Relaxed surfaces of MnFe8 (R-3)

Miller indices refer to the conventional cell with roughly a = 7.0 Å, c = 7.5 Å. A slab's termination, or an adsorbate's site, needn't be the most stable one. Unless it was free, the lattice is the bulk crystal's, which may come from another functional.

A (10-11) slab (24 Fe and 3 Mn atoms, net moment 77.1 μB), relaxed in r2SCAN with the first 11 atoms held:
27
Lattice="4.7964 0 0 -0.4264 4.7775 0 0 0 28.0066" pbc="T T F"
Fe 4.374 1.355 11.357
Fe 1.704 0.187 11.895
Mn 3.517 3.845 12.42
Fe 0.96 2.726 12.946
Fe 3.087 1.559 13.483
Fe 0.475 0.519 14.02
Fe 2.203 4.16 14.592
Fe 4.405 3.064 15.003
Fe 1.764 1.928 15.575
Fe 3.948 0.888 16.112
Fe 0.852 4.499 16.649
Fe 2.002 0.762 7.284
Mn 3.9 4.353 7.564
Fe 1.416 3.191 8.209
Fe 3.545 2.022 8.716
Fe 0.895 0.972 9.298
Fe 2.649 4.63 9.808
Fe 0.04 3.513 10.247
Fe 2.198 2.397 10.821
Mn 3.083 3.375 17.183
Fe 0.537 2.276 17.706
Fe 2.658 1.086 18.249
Fe 0.058 0.062 18.744
Fe 1.71 3.691 19.393
Fe 3.959 2.582 19.8
Fe 1.386 1.371 20.27
Fe 3.719 0.3 20.732

A (10-11) slab (48 Fe and 6 Mn atoms, net moment 154.6 μB), relaxed in r2SCAN:
54
Lattice="4.7964 0 0 0.8527 9.5549 0 0 0 28.544" pbc="T T F"
Mn 0.164 0.215 7.125
Fe 4.531 7.482 7.731
Fe 3.968 2.743 7.825
Fe 2.62 0.686 8.306
Fe 3.125 5.389 8.254
Fe 2.225 8.017 8.646
Fe 1.72 3.359 8.715
Fe 0.429 1.309 9.347
Fe 0.876 5.965 9.26
Fe 4.856 8.714 9.691
Fe 4.334 3.961 9.795
Fe 3.018 1.948 10.338
Fe 3.48 6.707 10.266
Fe 2.681 9.376 10.805
Fe 2.22 4.625 10.851
Fe 1.327 7.356 11.344
Fe 0.872 2.609 11.4
Mn 4.382 0.45 11.875
Mn 4.786 5.262 11.917
Fe 3.474 3.13 12.448
Fe 3.917 7.882 12.405
Fe 2.14 1.086 12.94
Fe 2.548 5.887 12.964
Fe 1.314 3.807 13.518
Fe 1.762 8.56 13.478
Fe 4.811 1.732 14.053
Fe 5.22 6.536 14.084
Fe 3.93 4.443 14.491
Fe 4.373 9.195 14.46
Fe 2.63 2.369 15.026
Fe 3.034 7.171 15.066
Fe 1.396 0.289 15.58
Fe 1.804 5.09 15.604
Fe 0.469 3.045 16.096
Fe 0.879 7.849 16.138
Mn 3.954 0.913 16.627
Mn 4.359 5.726 16.668
Fe 3.071 3.567 17.144
Fe 3.47 8.374 17.2
Fe 1.724 1.551 17.693
Fe 2.115 6.355 17.739
Fe 0.925 4.228 18.206
Fe 1.317 9.024 18.278
Fe 4.407 2.214 18.749
Fe 4.737 7.017 18.853
Fe 3.515 4.866 19.197
Fe 3.068 0.211 19.284
Fe 2.223 2.817 19.829
Fe 2.571 7.714 19.898
Fe 1.324 5.49 20.238
Fe 0.819 0.787 20.29
Fe 4.772 3.433 20.719
Fe 5.062 8.249 20.813
Mn 3.78 5.961 21.419

A (2-1-13) slab (40 Fe and 5 Mn atoms, net moment 128.4 μB), relaxed in r2SCAN:
45
Lattice="4.7964 0 0 -0.4264 11.0918 0 0 0 22.5708" pbc="T T F"
Mn 4.372 4.317 7.015
Fe 2.57 7.987 7.205
Fe 0.515 9.318 7.218
Fe 1.353 0.633 7.292
Fe 3.937 1.751 7.293
Fe 1.855 3.055 7.259
Fe 2.105 5.574 7.255
Fe 0.017 6.895 7.3
Fe 3.056 10.417 7.33
Fe 0.471 2.511 9.179
Fe 3.078 3.677 9.241
Fe 0.885 4.942 9.211
Fe 3.506 6.119 9.195
Fe 1.383 7.402 9.245
Mn 3.941 8.63 9.249
Fe 0.005 0.05 9.286
Fe 2.608 1.22 9.251
Fe 1.71 9.863 9.286
Fe 2.197 5.55 11.233
Fe 0.029 6.816 11.219
Fe 1.377 0.615 11.315
Mn 3.944 1.857 11.285
Fe 1.714 3.099 11.256
Fe 4.376 4.378 11.269
Fe 0.468 9.256 11.338
Fe 3.085 10.428 11.302
Fe 2.635 7.99 11.352
Fe 0.013 0.037 13.33
Fe 0.483 2.494 13.319
Fe 3.086 3.663 13.284
Fe 0.954 4.942 13.284
Mn 3.52 6.176 13.321
Fe 1.281 7.403 13.326
Fe 2.62 1.203 13.392
Fe 3.955 8.687 13.376
Fe 1.78 9.864 13.36
Fe 4.406 4.389 15.241
Fe 1.236 0.659 15.312
Fe 3.951 1.963 15.278
Fe 1.738 3.081 15.279
Fe 2.647 7.911 15.271
Fe 0.56 9.232 15.316
Fe 2.15 5.487 15.353
Fe 0.095 6.819 15.366
Mn 3.089 10.489 15.556

A (10-10) slab (48 Fe and 6 Mn atoms, net moment 153.6 μB), relaxed in r2SCAN:
54
Lattice="7.0782 0 0 0 7.5331 0 0 0 24.6057" pbc="T T F"
Mn 3.558 2.492 7.012
Fe 1.238 4.13 7.155
Fe 5.846 5.907 7.196
Fe 5.839 0.88 7.257
Fe 1.089 1.606 7.295
Fe 5.97 3.398 7.33
Fe 3.541 5.063 7.301
Fe 1.169 6.637 7.319
Fe 3.52 7.459 7.277
Fe 7.071 0.02 9.246
Fe 2.362 0.857 9.194
Fe 2.328 3.359 9.204
Fe 4.679 4.167 9.233
Mn 0.007 5.018 9.231
Fe 4.768 6.667 9.226
Fe 4.713 1.662 9.255
Fe 7.078 2.487 9.265
Fe 2.4 5.882 9.285
Fe 5.893 3.376 11.233
Mn 3.54 0.001 11.287
Fe 5.943 0.865 11.312
Fe 1.231 1.646 11.258
Fe 3.538 2.536 11.261
Fe 1.191 4.153 11.324
Fe 3.54 4.997 11.295
Fe 5.86 5.885 11.314
Fe 1.131 6.67 11.269
Fe 2.308 0.865 13.348
Fe 4.675 1.646 13.293
Mn 7.077 2.51 13.319
Fe 2.409 3.374 13.336
Fe 4.758 4.159 13.292
Fe 7.077 5.047 13.311
Fe 2.348 5.891 13.282
Fe 0.001 7.508 13.344
Fe 4.725 6.668 13.372
Fe 3.54 0.024 15.34
Fe 1.139 4.162 15.321
Fe 5.905 0.849 15.351
Fe 1.177 1.654 15.412
Fe 3.547 2.491 15.36
Fe 5.85 3.377 15.38
Mn 3.532 5.026 15.375
Fe 5.938 5.877 15.373
Fe 1.211 6.685 15.402
Fe 2.45 0.905 17.31
Fe 4.779 1.631 17.349
Fe 0.02 2.585 17.328
Fe 2.37 3.407 17.286
Fe 7.077 4.981 17.304
Fe 4.647 6.647 17.276
Fe 4.772 4.137 17.409
Fe 2.301 5.914 17.451
Mn 7.059 0.02 17.594

A (01-12) slab (32 Fe and 4 Mn atoms, net moment 102.7 μB), relaxed in r2SCAN:
36
Lattice="4.7964 0 0 0 7.0782 0 0 0 26.6843" pbc="T T F"
Fe 3.62 5.821 7.26
Fe 1.338 6.907 7.614
Fe 3.961 1.012 7.873
Fe 1.872 2.273 8.187
Mn 4.398 3.527 8.406
Fe 2.137 4.713 8.88
Fe 4.785 5.904 9.348
Fe 2.607 7.061 9.607
Fe 0.477 1.237 9.916
Fe 3.076 2.328 10.314
Fe 0.885 3.548 10.662
Fe 3.496 4.669 11.017
Fe 1.385 5.892 11.407
Mn 3.949 0.009 11.746
Fe 1.708 1.192 12.095
Fe 4.369 2.412 12.485
Fe 2.176 3.534 12.786
Fe 0.026 4.759 13.12
Fe 2.639 5.858 13.565
Fe 0.488 0.005 13.898
Fe 3.093 1.128 14.199
Fe 0.956 2.347 14.589
Mn 3.512 3.53 14.939
Fe 1.28 4.726 15.278
Fe 3.965 5.949 15.667
Fe 1.779 7.069 16.022
Fe 4.385 1.211 16.37
Fe 2.188 2.302 16.769
Fe 0.058 3.557 17.078
Fe 2.676 4.714 17.337
Fe 0.527 5.904 17.805
Mn 3.063 0.012 18.279
Fe 0.793 1.266 18.497
Fe 3.5 2.527 18.811
Fe 1.327 3.711 19.07
Fe 3.841 4.796 19.424

A (11-20) slab (24 Fe and 3 Mn atoms, net moment 78 μB), relaxed in r2SCAN with the first 9 atoms held:
27
Lattice="4.7964 0 0 -0.8527 6.4183 0 0 0 23.7661" pbc="T T F"
Fe 3.043 1.049 10.679
Mn -0.426 3.209 10.679
Fe 0.901 5.369 10.679
Fe 0.431 0.749 11.81
Fe 1.813 2.846 11.861
Fe 3.056 5.03 11.905
Fe 2.557 0.363 13.036
Fe 0.461 4.598 12.993
Fe 3.94 2.46 13.087
Mn 3.857 6.335 7.066
Fe 1.449 1.973 7.235
Fe 2.465 4.171 7.253
Fe 0.038 3.966 8.207
Fe 1.388 6.103 8.307
Fe 3.538 1.844 8.39
Fe 0.887 1.382 9.453
Fe 2.115 3.557 9.508
Fe 3.516 5.651 9.508
Mn 0.011 0.024 14.22
Fe 1.337 2.182 14.222
Fe 2.614 4.267 14.197
Fe -0.048 3.911 15.395
Fe 1.375 6.004 15.447
Fe 3.427 1.77 15.507
Fe 0.969 1.501 16.449
Fe 2.196 3.742 16.478
Fe 3.62 5.796 16.607

A (22-43) slab (64 Fe and 8 Mn atoms, net moment 207.2 μB), relaxed in r2SCAN:
72
Lattice="6.4747 0 0 2.6057 11.6334 0 0 0 24.5109" pbc="T T F"
Mn 5.845 8.414 7.053
Fe 3.301 3.116 7.223
Fe 7.025 4.509 7.244
Fe 4.64 5.846 7.236
Fe 1.973 7.21 7.237
Fe 1.957 0.616 7.309
Fe 5.84 1.951 7.315
Fe 3.246 9.687 7.312
Fe 7.14 11.001 7.302
Fe 3.876 1.276 8.619
Fe 1.349 2.655 8.587
Fe 5.125 3.924 8.607
Mn 2.606 5.167 8.622
Fe 6.564 6.442 8.609
Fe 3.899 7.703 8.625
Fe 7.791 9.063 8.631
Fe 2.634 11.632 8.616
Fe 5.2 10.331 8.67
Fe 1.926 0.696 10.081
Mn 5.845 1.956 10.1
Fe 3.275 3.194 10.111
Fe 7.109 4.503 10.104
Fe 4.58 5.837 10.101
Fe 1.962 7.143 10.125
Fe 5.874 8.375 10.054
Fe 3.241 9.69 10.071
Fe 7.184 11.027 10.075
Fe 2.631 5.158 11.47
Fe 6.489 6.464 11.515
Fe 3.957 7.81 11.505
Fe 7.762 9.099 11.516
Mn 5.202 10.345 11.534
Fe 2.66 11.593 11.548
Fe 3.866 1.254 11.561
Fe 1.332 2.603 11.557
Fe 5.19 3.914 11.584
Fe 5.864 1.916 12.927
Fe 1.949 0.672 13.041
Fe 3.248 3.226 12.954
Fe 7.188 4.575 12.95
Fe 4.526 5.87 12.963
Mn 1.983 7.118 12.976
Fe 5.898 8.364 12.995
Fe 3.228 9.653 13.006
Fe 7.171 10.999 12.996
Fe 3.945 1.327 14.407
Fe 1.304 2.636 14.4
Mn 5.21 3.874 14.411
Fe 2.654 5.134 14.43
Fe 6.476 6.436 14.436
Fe 3.944 7.773 14.44
Fe 5.223 10.32 14.385
Fe 2.605 11.626 14.41
Fe 7.786 9.089 14.457
Fe 1.985 7.132 15.841
Mn 1.974 0.663 15.889
Fe 5.929 1.906 15.904
Fe 3.231 3.175 15.924
Fe 7.178 4.554 15.892
Fe 4.552 5.831 15.895
Fe 5.869 8.401 15.88
Fe 3.286 9.76 15.886
Fe 7.096 11.021 15.902
Fe 5.214 3.879 17.196
Fe 2.622 5.214 17.202
Fe 6.52 6.462 17.209
Fe 3.94 7.776 17.199
Fe 4.03 1.321 17.267
Fe 1.278 2.714 17.288
Fe 5.212 10.253 17.274
Fe 9.02 11.617 17.275
Mn 7.815 9.05 17.458

A (12-32) slab (48 Fe and 6 Mn atoms, net moment 155.3 μB), relaxed in r2SCAN:
54
Lattice="6.4747 0 0 -0.6317 8.5269 0 0 0 25.8062" pbc="T T F"
Fe 5.887 2.057 7.279
Fe 1.919 0.761 7.43
Fe 3.899 8.153 7.679
Mn 2.607 5.576 7.818
Fe 0.001 6.834 7.862
Fe 5.201 4.386 8.196
Fe 1.384 3.056 8.368
Fe 3.838 1.798 8.598
Fe 0.036 0.456 8.858
Fe 1.96 7.738 9.111
Fe 4.55 6.463 9.295
Fe 0.668 5.158 9.5
Fe 3.294 3.929 9.725
Mn 5.84 2.658 9.93
Fe 1.936 1.422 10.153
Fe 4.572 0.14 10.369
Fe 0.009 7.327 10.61
Fe 2.628 6.048 10.8
Fe 5.2 4.846 11.084
Fe 1.343 3.549 11.268
Fe 3.866 2.232 11.505
Fe 0.056 0.941 11.724
Mn 1.97 8.242 11.925
Fe 4.52 7.014 12.113
Fe 0.718 5.722 12.331
Fe 3.25 4.401 12.564
Fe 5.868 3.109 12.736
Fe 1.949 1.907 13.071
Fe 4.567 0.615 13.242
Fe -0.007 7.821 13.476
Fe 2.666 6.529 13.694
Mn 5.215 5.301 13.881
Fe 1.287 4.074 14.082
Fe 3.951 2.784 14.301
Fe -0.001 1.467 14.539
Fe 2.617 0.17 14.723
Fe 4.557 7.495 15.006
Fe 0.701 6.216 15.196
Fe 3.245 4.875 15.437
Fe 5.881 3.594 15.654
Mn 1.977 2.358 15.877
Fe 4.523 1.087 16.081
Fe 0.043 8.385 16.306
Fe 2.635 7.079 16.511
Fe 5.225 5.804 16.696
Fe 1.307 4.56 16.948
Fe 3.979 3.218 17.209
Fe -0.042 1.96 17.438
Fe 2.616 0.63 17.61
Fe 0.709 6.709 17.944
Mn 4.578 7.967 17.989
Fe 3.287 5.39 18.127
Fe 5.898 4.255 18.376
Fe 1.93 2.959 18.527

A (21-31) slab (40 Fe and 5 Mn atoms, net moment 129.7 μB), relaxed in r2SCAN with the first 17 atoms held:
45
Lattice="4.7964 0 0 -1.2791 10.2573 0 0 0 25.0432" pbc="T T F"
Fe 3.513 4.491 10.611
Mn 4.37 1.791 10.824
Fe -0.848 9.349 11.037
Fe 0.035 6.529 11.26
Fe 0.901 3.818 11.569
Fe 1.813 1.043 11.808
Fe 1.278 8.563 12.054
Fe 2.19 5.788 12.293
Fe 3.056 3.077 12.602
Fe 3.94 0.257 12.825
Mn 3.517 7.815 13.038
Fe -0.422 5.116 13.251
Fe 0.461 2.296 13.474
Fe 0.048 9.843 13.784
Fe 0.96 7.067 14.023
Fe 1.704 4.33 14.268
Fe 2.616 1.554 14.507
Fe 1.202 1.807 7.252
Fe 0.825 9.491 7.516
Fe 1.616 6.864 7.747
Fe 2.478 3.879 7.936
Fe 3.481 1.268 8.137
Fe 3.067 8.764 8.346
Mn 3.943 6.005 8.501
Fe 0.017 3.352 8.787
Fe 0.88 0.49 9.109
Fe 0.452 8.056 9.382
Fe 1.41 5.293 9.576
Fe 2.13 2.523 9.84
Fe 1.772 10.015 10.084
Fe 2.652 7.306 10.353
Fe 2.194 9.09 14.819
Fe 3.076 6.277 15.03
Mn 3.955 3.579 15.267
Fe -0.028 0.855 15.497
Fe -0.4 8.332 15.705
Fe 0.465 5.619 15.972
Fe 1.377 2.771 16.265
Fe 2.144 0.118 16.461
Fe 1.754 7.569 16.722
Fe 2.568 4.852 17.016
Fe 3.541 2.07 17.247
Fe -0.805 6.859 17.561
Mn 3.197 9.619 17.575
Fe 0.056 4.209 17.775

A (02-21) slab (32 Fe and 4 Mn atoms, net moment 103.4 μB), relaxed in r2SCAN with the first 14 atoms held:
36
Lattice="6.4747 0 0 -2.6057 5.9272 0 0 0 25.2741" pbc="T T F"
Fe 2.552 3.972 10.641
Fe -1.967 5.51 10.907
Fe 2.583 1.077 11.269
Fe 4.497 2.642 11.514
Mn 0 4.226 11.862
Fe 1.978 5.811 12.211
Fe 0.023 1.449 12.456
Fe 1.967 2.943 12.818
Fe 3.923 4.48 13.084
Fe 1.92 0.158 13.48
Fe 3.876 1.696 13.746
Fe -0.654 3.19 14.108
Fe 1.259 4.755 14.353
Mn 5.843 0.412 14.701
Fe -0.866 4.532 7.301
Fe 3.881 0.048 7.502
Fe -0.757 1.863 7.854
Fe 1.184 3.434 8.072
Fe 3.248 4.894 8.451
Fe 1.251 0.552 8.703
Mn 3.25 2.142 8.944
Fe -1.26 3.676 9.428
Fe 0.631 5.271 9.633
Fe 5.196 0.842 9.964
Fe 0.704 2.365 10.242
Fe 1.331 1.995 15.053
Fe 3.27 3.533 15.33
Fe -1.259 5.055 15.625
Fe 3.278 0.678 15.903
Fe 5.12 2.246 16.375
Fe 0.597 3.758 16.575
Fe 2.517 5.288 16.904
Fe 0.676 0.872 17.204
Mn 2.664 2.534 17.638
Fe -1.856 4.289 17.765
Fe 0.189 5.667 18

A (11-23) slab (40 Fe and 5 Mn atoms, net moment 130.1 μB), relaxed in r2SCAN:
45
Lattice="4.7964 0 0 0.4264 11.0918 0 0 0 23.8501" pbc="T T F"
Fe 2.419 5.617 7.241
Fe 0.557 1.992 7.306
Fe 4.087 9.381 7.251
Mn 4.858 6.761 7.695
Fe 3.04 3.106 7.851
Fe 1.777 10.42 7.894
Fe 0.863 4.149 8.44
Fe 3.923 0.366 8.457
Fe 2.58 7.819 8.458
Fe 1.821 1.425 9.203
Fe 3.505 5.097 9.239
Fe 0.428 8.836 9.254
Fe 1.314 6.152 9.85
Mn 4.389 2.452 9.87
Fe 3.041 9.86 9.852
Fe 3.93 7.154 10.511
Fe 0.891 10.929 10.548
Fe 2.133 3.485 10.56
Fe 1.812 8.204 11.239
Fe 3.073 0.756 11.29
Fe 4.809 4.542 11.311
Fe 2.609 5.544 11.893
Mn 4.37 9.235 11.925
Fe 0.909 1.834 11.957
Fe 3.505 2.835 12.539
Fe 0.445 6.621 12.56
Fe 2.131 10.265 12.612
Fe 4.384 0.223 13.339
Fe 1.385 3.893 13.29
Fe 3.053 7.54 13.302
Fe 2.203 1.225 14
Mn 3.925 4.926 13.98
Fe 0.902 8.61 13.998
Fe 4.809 2.28 14.611
Fe 1.696 5.953 14.647
Fe 3.516 9.634 14.596
Fe 2.654 3.229 15.41
Fe 4.391 7.012 15.393
Fe 1.363 10.651 15.392
Fe 0.477 4.271 15.999
Fe 2.167 8.049 15.956
Mn 3.456 0.617 16.155
Fe 2.96 5.386 16.544
Fe 1.098 1.761 16.609
Fe 4.654 9.089 16.599

A (0001) slab (40 Fe and 5 Mn atoms, net moment 128.3 μB), relaxed in r2SCAN with the first 15 atoms held:
45
Lattice="7.0782 0 0 3.5391 6.1299 0 0 0 25.9961" pbc="T T F"
Fe 2.408 0.025 11.323
Fe 5.853 2.073 11.323
Fe 2.357 4.032 11.323
Mn 0 0 12.186
Fe 3.539 2.043 12.211
Fe 7.078 4.087 12.162
Fe 8.26 2.098 13.05
Fe 4.765 4.057 13.05
Fe 8.209 6.105 13.05
Fe 2.313 0.029 13.834
Fe 5.896 1.989 13.834
Fe 2.408 4.112 13.834
Fe 0 0 14.722
Fe 3.539 2.043 14.673
Mn 7.078 4.087 14.697
Mn 7.078 4.087 7.074
Fe 3.539 2.043 7.22
Fe 0 0 7.37
Fe 4.695 0.057 8.148
Fe 1.241 2.035 8.148
Fe 4.681 4.038 8.148
Fe 5.945 2.057 8.723
Fe 9.403 4.12 8.723
Fe 5.887 6.083 8.723
Fe 7.078 4.087 9.628
Fe 0 0 9.668
Mn 3.539 2.043 9.692
Fe 8.207 2.026 10.553
Fe 4.729 4.14 10.553
Fe 8.299 6.095 10.553
Fe 4.725 0.05 15.53
Fe 1.221 2.013 15.53
Fe 4.672 4.066 15.53
Fe 5.926 2.078 16.344
Fe 9.394 4.093 16.344
Fe 5.915 6.089 16.344
Fe 0 0 17.084
Mn 3.539 2.043 17.336
Fe 7.078 4.087 17.38
Fe 8.173 1.92 17.929
Fe 4.655 4.222 17.929
Fe 8.407 6.118 17.929
Fe 5.788 2.248 18.719
Fe 9.316 3.889 18.719
Fe 6.131 6.123 18.719

A (11-26) slab (72 Fe and 9 Mn atoms, net moment 232.6 μB), relaxed in r2SCAN:
81
Lattice="8.5503 0 0 2.6906 10.7689 0 0 0 23.8266" pbc="T T F"
Mn 8.449 6.901 7.106
Fe 6.488 10.474 7.175
Fe 6.024 0.782 7.282
Fe 8.134 2.172 7.286
Fe 1.818 3.275 7.323
Fe 3.919 4.639 7.266
Fe 6.181 5.672 7.289
Fe 10.608 8.314 7.279
Fe 4.317 9.327 7.34
Fe 1.458 0.842 8.322
Mn 5.88 3.205 8.268
Fe 3.947 6.871 8.283
Fe 6.175 7.953 8.296
Fe 3.648 1.914 8.382
Fe 8.14 4.433 8.357
Fe 1.793 5.599 8.397
Fe 8.324 9.224 8.358
Fe 10.56 10.418 8.405
Fe 3.434 4.12 9.522
Fe 7.802 6.582 9.535
Fe 9.972 7.79 9.495
Fe 5.394 0.628 9.572
Fe 7.595 1.794 9.591
Fe 1.22 2.983 9.552
Fe 5.571 5.428 9.558
Fe 3.619 8.923 9.592
Mn 5.848 10.149 9.562
Fe 0.754 0.355 10.731
Fe 5.128 2.788 10.743
Fe 7.282 4.004 10.69
Fe 9.49 5.143 10.735
Mn 3.181 6.383 10.708
Fe 5.412 7.624 10.72
Fe 9.778 9.969 10.735
Fe 2.897 1.62 10.778
Fe 7.617 8.766 10.776
Fe 4.588 0.197 11.883
Fe 6.793 1.346 11.924
Mn 9.029 2.586 11.913
Fe 2.714 3.827 11.903
Fe 4.919 4.976 11.943
Fe 7.085 6.191 11.877
Fe 9.306 7.337 11.869
Fe 5.113 9.751 11.95
Fe 2.892 8.604 11.957
Fe 6.61 3.553 13.049
Fe 0.017 0.03 13.091
Fe 2.225 1.169 13.136
Fe 4.379 2.385 13.084
Fe 8.753 4.818 13.096
Fe 2.42 5.973 13.092
Fe 4.58 7.176 13.051
Fe 6.785 8.318 13.106
Mn 9.017 9.559 13.119
Fe 1.912 3.379 14.235
Fe 8.579 7.019 14.234
Fe 6.073 1.053 14.305
Fe 8.287 2.19 14.275
Fe 4.113 4.545 14.254
Mn 6.35 5.793 14.264
Fe 2.226 8.152 14.332
Fe 4.396 9.36 14.292
Fe 6.627 10.514 14.268
Fe 5.859 3.259 15.444
Fe 1.637 5.523 15.421
Fe 10.404 10.343 15.43
Fe 1.367 0.74 15.47
Fe 8.049 4.331 15.505
Fe 3.874 6.717 15.469
Fe 6.022 7.989 15.531
Fe 8.251 9.071 15.544
Mn 3.627 1.968 15.559
Fe 7.689 1.898 16.504
Fe 1.373 3.001 16.54
Fe 3.483 4.391 16.544
Fe 7.88 6.615 16.487
Fe 10.14 7.628 16.547
Fe 6.017 10.27 16.538
Fe 5.588 0.534 16.561
Fe 5.709 5.468 16.652
Mn 3.749 9.041 16.72

A (3-1-21) slab (80 Fe and 10 Mn atoms, net moment 259.3 μB), relaxed in r2SCAN:
90
Lattice="4.7964 0 0 -2.2383 20.5147 0 0 0 25.3526" pbc="T T F"
Mn 2.418 20.47 7.148
Fe 1.253 6.231 7.628
Fe 2.486 16.489 7.614
Fe 1.316 2.166 7.747
Fe 2.507 12.299 7.827
Fe 2.633 8.367 7.979
Fe -0.797 18.501 7.97
Fe 2.793 4.171 8.123
Fe -0.752 14.393 8.086
Fe -0.738 10.347 8.379
Fe 2.481 0.1 8.492
Fe 3.805 6.304 8.71
Fe 0.302 16.504 8.746
Fe 3.87 2.057 8.857
Fe 0.352 12.385 8.964
Fe 1.671 18.576 8.955
Fe 0.409 8.266 9.053
Mn 0.438 4.231 9.185
Mn 1.739 14.481 9.194
Fe 1.754 10.364 9.461
Fe 0.376 0.116 9.652
Fe 1.714 6.356 9.923
Fe 2.975 16.615 9.91
Fe 1.731 2.223 10.101
Fe 3.016 12.455 10.105
Fe 3.104 8.411 10.355
Fe -0.447 18.652 10.368
Fe 3.022 4.295 10.556
Fe -0.495 14.547 10.551
Fe -0.432 10.486 10.799
Fe 3.009 0.238 10.865
Fe -0.47 6.347 11.105
Fe 0.803 16.595 11.106
Fe 4.354 2.308 11.264
Fe 0.87 12.559 11.282
Mn 0.864 8.464 11.59
Mn 2.103 18.729 11.571
Fe 0.861 4.357 11.817
Fe 2.149 14.615 11.822
Fe 2.196 10.588 12.041
Fe 0.858 0.345 12.124
Fe -1.359 16.695 12.337
Fe 2.171 6.432 12.357
Fe 2.237 2.38 12.547
Fe -1.255 12.631 12.535
Fe 3.412 8.529 12.806
Fe -0.131 18.792 12.818
Fe 3.478 4.477 12.995
Fe -0.027 14.728 13.015
Fe -0.005 10.564 13.229
Fe 3.454 0.32 13.312
Fe -0.008 6.551 13.536
Fe 1.262 16.808 13.531
Mn -0.011 2.444 13.763
Mn 1.308 12.694 13.782
Fe 1.295 8.6 14.089
Fe 2.541 18.864 14.071
Fe 1.323 4.561 14.248
Fe 2.608 14.828 14.246
Fe 2.64 10.671 14.487
Fe 1.285 0.422 14.553
Fe 2.627 6.613 14.796
Fe -0.89 16.877 14.802
Fe 2.545 2.497 14.998
Fe -0.939 12.771 14.984
Fe 0.394 18.968 15.247
Fe -0.878 8.685 15.252
Fe 3.935 4.552 15.429
Fe 0.435 14.809 15.442
Fe 0.477 10.793 15.7
Fe 3.895 0.544 15.892
Mn 0.415 6.678 16.167
Mn 1.672 16.943 16.159
Fe 0.444 2.643 16.3
Fe 1.739 12.847 16.397
Fe -1.738 19.038 16.389
Fe 1.779 8.852 16.496
Fe 1.844 4.605 16.642
Fe 3.109 14.92 16.607
Fe 3.168 10.809 16.86
Fe 1.591 0.562 16.974
Fe 2.857 6.738 17.23
Fe -0.634 17.03 17.267
Fe 3.016 2.541 17.373
Fe -0.589 12.922 17.382
Fe 0.904 19.124 17.526
Fe -0.463 8.742 17.605
Fe -0.4 4.678 17.725
Fe 0.925 14.934 17.739
Mn 0.992 10.953 18.205

A (3-2-12) slab (48 Fe and 6 Mn atoms, net moment 154.9 μB), relaxed in r2SCAN with the first 20 atoms held:
54
Lattice="6.4747 0 0 0.6317 8.5269 0 0 0 25.9219" pbc="T T F"
Fe 1.978 7.486 10.888
Mn 6.475 5.876 11.087
Fe 4.497 4.266 11.286
Fe 2.583 2.708 11.576
Fe 0.639 1.179 11.732
Fe 5.789 8.167 11.993
Fe 3.923 6.522 12.154
Fe 1.967 4.983 12.415
Fe 6.497 3.454 12.571
Fe 4.584 1.897 12.862
Mn 2.606 0.287 13.06
Fe 1.259 7.203 13.259
Fe 5.82 5.646 13.549
Fe 3.876 4.117 13.705
Fe 1.92 2.578 13.967
Fe 6.529 0.933 14.127
Fe 5.204 7.921 14.389
Fe 3.26 6.392 14.545
Fe 1.346 4.835 14.835
Mn 5.843 3.224 15.034
Mn 0.701 8.483 7.138
Fe 5.16 6.765 7.511
Fe 3.105 5.321 7.685
Fe 1.093 3.812 7.857
Fe 5.672 2.254 8.101
Fe 3.938 0.531 8.193
Fe 2.661 7.591 8.546
Fe 0.738 6.114 8.636
Fe 5.232 4.583 8.898
Mn 3.239 2.94 9.028
Fe 1.238 1.329 9.239
Fe 6.472 8.308 9.577
Fe 4.508 6.761 9.802
Fe 2.557 5.201 10.026
Fe 0.677 3.567 10.18
Fe 5.182 2.049 10.434
Fe 3.237 0.533 10.577
Fe 3.874 1.606 15.242
Fe 1.956 0.053 15.512
Fe 0.64 7.071 15.685
Fe 5.154 5.525 15.928
Fe 3.273 3.885 16.083
Fe 1.348 2.327 16.331
Fe 5.839 0.797 16.651
Fe 4.547 7.737 16.779
Mn 2.563 6.123 17.064
Fe 0.557 4.549 17.236
Fe 5.099 3.051 17.426
Fe 3.281 1.475 17.649
Fe 2.05 8.493 17.859
Fe 6.547 6.983 17.981
Fe 4.699 5.288 18.261
Fe 2.642 3.776 18.405
Fe 0.639 2.222 18.528
